Relaxed structures: Fm-3m LiCl(100) on P4/mmm K2PdCl4(201)

6 cells of LiCl(100) on 1 of K2PdCl4(201), with [011] along [010]; the film is strained by −1.2% and −2.5% in the plane and +1.5% along its normal. The learned potential PET-MAD placed the film on the substrate, for up to three pairs of terminations. DFT then relaxed up to 6 Å on each side of the interface, with the rest of the substrate held and the rest of the film rigid, and the same atoms of each slab alone.

The interface (76 Cl, 14 K, 48 Li and 7 Pd atoms), relaxed in r2SCAN+rVV10:
145
Lattice="7.0043 0 0 0 10.6497 0 0 0 53.76" pbc="T T F"
Cl 1.611 6.538 7.372
Cl 5.38 6.551 7.361
K 3.489 8.86 7.387
Pd 6.997 7.605 8.611
Cl 1.645 8.732 9.82
Cl 5.345 8.733 9.819
K 3.499 5.928 9.904
Cl 1.648 3.355 10.084
Cl 5.353 3.358 10.083
K 7.002 0.776 10.17
Pd 7.003 4.454 11.286
Cl 1.641 5.568 12.499
Cl 5.361 5.569 12.5
K 3.499 2.986 12.649
K -0.001 8.268 12.618
Cl 1.649 0.345 12.748
Cl 5.352 0.351 12.746
Pd 0 1.436 13.963
Cl 1.637 2.513 15.196
Cl 5.367 2.513 15.196
K 0 5.25 15.282
K 3.502 10.575 15.282
Cl 1.637 7.988 15.368
Cl 5.367 7.988 15.368
Pd 0 9.064 16.601
Cl 1.637 10.141 17.834
Cl 5.367 10.141 17.834
K 0 2.229 17.92
K 3.502 7.554 17.92
Cl 1.637 4.966 18.006
Cl 5.367 4.966 18.006
Pd 0 6.043 19.239
Cl 1.642 7.122 20.457
Cl 5.363 7.121 20.458
K 3.503 4.522 20.555
K 0 9.862 20.636
Cl 1.632 1.958 20.681
Cl 5.376 1.958 20.682
Pd 0.002 3.057 21.901
Cl 1.66 4.143 23.114
Cl 5.349 4.144 23.114
K 0.004 6.835 23.108
K 3.505 1.28 23.223
Cl 1.636 9.423 23.336
Cl 5.372 9.422 23.336
Pd 0.001 10.559 24.514
K 0.001 3.586 25.645
Cl 1.66 1.048 25.666
Cl 5.347 1.047 25.667
Cl 0.003 6.011 27.941
Li 1.75 0.744 28.133
Li 5.255 0.746 28.137
Cl 3.503 2.618 28.305
Cl 3.505 6.101 28.261
Cl 0 9.593 28.278
Cl 3.502 9.625 28.28
Li 1.758 7.895 28.414
Li 5.243 7.898 28.412
Cl 0.001 2.603 28.471
Li 1.803 4.351 28.614
Li 5.205 4.351 28.614
Li 0 9.687 30.807
Li 3.502 9.683 30.805
Cl 1.756 0.767 30.91
Cl 5.249 0.767 30.909
Li 0.001 2.497 30.934
Li 3.502 2.492 30.854
Li 3.503 6.132 30.903
Cl 1.736 7.853 30.885
Cl 5.269 7.854 30.886
Cl 1.751 4.358 30.968
Cl 5.255 4.358 30.968
Li 0 6.116 31.038
Li 1.752 0.778 33.499
Li 5.254 0.778 33.499
Cl 0 2.553 33.499
Cl 3.502 2.553 33.499
Li 1.752 4.328 33.499
Li 5.254 4.328 33.499
Cl 0 6.103 33.499
Cl 3.502 6.103 33.499
Li 1.752 7.878 33.499
Li 5.254 7.878 33.499
Cl 0 9.653 33.499
Cl 3.502 9.653 33.499
Cl 1.752 0.778 36.078
Cl 5.254 0.778 36.078
Li 0 2.553 36.078
Li 3.502 2.553 36.078
Cl 1.752 4.328 36.078
Cl 5.254 4.328 36.078
Li 0 6.103 36.078
Li 3.502 6.103 36.078
Cl 1.752 7.878 36.078
Cl 5.254 7.878 36.078
Li 0 9.653 36.078
Li 3.502 9.653 36.078
Li 1.752 0.778 38.658
Li 5.254 0.778 38.658
Cl 0 2.553 38.658
Cl 3.502 2.553 38.658
Li 1.752 4.328 38.658
Li 5.254 4.328 38.658
Cl 0 6.103 38.658
Cl 3.502 6.103 38.658
Li 1.752 7.878 38.658
Li 5.254 7.878 38.658
Cl 0 9.653 38.658
Cl 3.502 9.653 38.658
Cl 1.752 0.778 41.238
Cl 5.254 0.778 41.238
Li 0 2.553 41.238
Li 3.502 2.553 41.238
Cl 1.752 4.328 41.238
Cl 5.254 4.328 41.238
Li 0 6.103 41.238
Li 3.502 6.103 41.238
Cl 1.752 7.878 41.238
Cl 5.254 7.878 41.238
Li 0 9.653 41.238
Li 3.502 9.653 41.238
Cl 0.001 2.551 43.788
Cl 3.503 2.551 43.788
Cl 0.001 6.101 43.788
Cl 3.503 6.101 43.788
Cl 0.001 9.65 43.788
Cl 3.503 9.65 43.788
Li 1.758 0.782 43.855
Li 5.26 0.782 43.855
Li 1.758 4.332 43.855
Li 5.26 4.332 43.855
Li 1.758 7.882 43.855
Li 5.26 7.882 43.855
Li 0.003 2.555 46.238
Li 3.505 2.555 46.238
Li 0.003 6.105 46.238
Li 3.505 6.105 46.238
Li 0.003 9.655 46.238
Li 3.505 9.655 46.238
Cl 1.754 0.775 46.42
Cl 5.256 0.775 46.42
Cl 1.754 4.325 46.42
Cl 5.256 4.325 46.42
Cl 1.754 7.875 46.42
Cl 5.256 7.875 46.42

The strained slab of Fm-3m LiCl(100) alone (48 Cl and 48 Li atoms), relaxed in r2SCAN+rVV10:
96
Lattice="7.0043 0 0 0 10.6497 0 0 0 32" pbc="T T F"
Cl -0.001 2.542 6.948
Cl 3.503 2.554 6.948
Cl 0.001 6.092 6.947
Cl 3.502 6.104 6.947
Cl 0.001 9.642 6.948
Cl 3.504 9.654 6.947
Li 1.753 0.774 7.144
Li 5.256 0.776 7.142
Li 1.754 4.327 7.143
Li 5.256 4.325 7.142
Li 1.752 7.875 7.144
Li 5.253 7.875 7.14
Li 3.502 2.554 9.493
Li 7.003 2.552 9.499
Li 3.502 6.105 9.503
Li 7.003 6.101 9.499
Li 3.502 9.653 9.497
Li 7.003 9.652 9.496
Cl 1.753 0.775 9.581
Cl 5.254 0.776 9.581
Cl 1.752 4.326 9.58
Cl 5.254 4.324 9.581
Cl 1.752 7.875 9.581
Cl 5.254 7.874 9.58
Li 1.751 0.777 12.132
Li 5.253 0.777 12.132
Cl 0 2.552 12.132
Cl 3.502 2.552 12.132
Li 1.751 4.327 12.132
Li 5.253 4.327 12.132
Cl 0 6.101 12.132
Cl 3.502 6.101 12.132
Li 1.751 7.876 12.132
Li 5.253 7.876 12.132
Cl 0 9.651 12.132
Cl 3.502 9.651 12.132
Cl 1.751 0.777 14.711
Cl 5.253 0.777 14.711
Li 0 2.552 14.711
Li 3.502 2.552 14.711
Cl 1.751 4.327 14.711
Cl 5.253 4.327 14.711
Li 0 6.101 14.711
Li 3.502 6.101 14.711
Cl 1.751 7.876 14.711
Cl 5.253 7.876 14.711
Li 0 9.651 14.711
Li 3.502 9.651 14.711
Li 1.751 0.777 17.291
Li 5.253 0.777 17.291
Cl 0 2.552 17.291
Cl 3.502 2.552 17.291
Li 1.751 4.327 17.291
Li 5.253 4.327 17.291
Cl 0 6.101 17.291
Cl 3.502 6.101 17.291
Li 1.751 7.876 17.291
Li 5.253 7.876 17.291
Cl 0 9.651 17.291
Cl 3.502 9.651 17.291
Cl 1.751 0.777 19.871
Cl 5.253 0.777 19.871
Li 0 2.552 19.871
Li 3.502 2.552 19.871
Cl 1.751 4.327 19.871
Cl 5.253 4.327 19.871
Li 0 6.101 19.871
Li 3.502 6.101 19.871
Cl 1.751 7.876 19.871
Cl 5.253 7.876 19.871
Li 0 9.651 19.871
Li 3.502 9.651 19.871
Cl 0 2.549 22.421
Cl 3.502 2.549 22.421
Cl 0 6.099 22.421
Cl 3.502 6.099 22.421
Cl 0 9.649 22.421
Cl 3.502 9.649 22.421
Li 1.757 0.781 22.488
Li 5.26 0.781 22.488
Li 1.757 4.331 22.488
Li 5.26 4.331 22.488
Li 1.757 7.881 22.488
Li 5.26 7.881 22.488
Li 0.002 2.553 24.87
Li 3.504 2.553 24.87
Li 0.002 6.103 24.87
Li 3.504 6.103 24.87
Li 0.002 9.653 24.87
Li 3.504 9.653 24.87
Cl 1.754 0.774 25.053
Cl 5.256 0.774 25.053
Cl 1.754 4.324 25.053
Cl 5.256 4.324 25.053
Cl 1.754 7.873 25.053
Cl 5.256 7.873 25.053
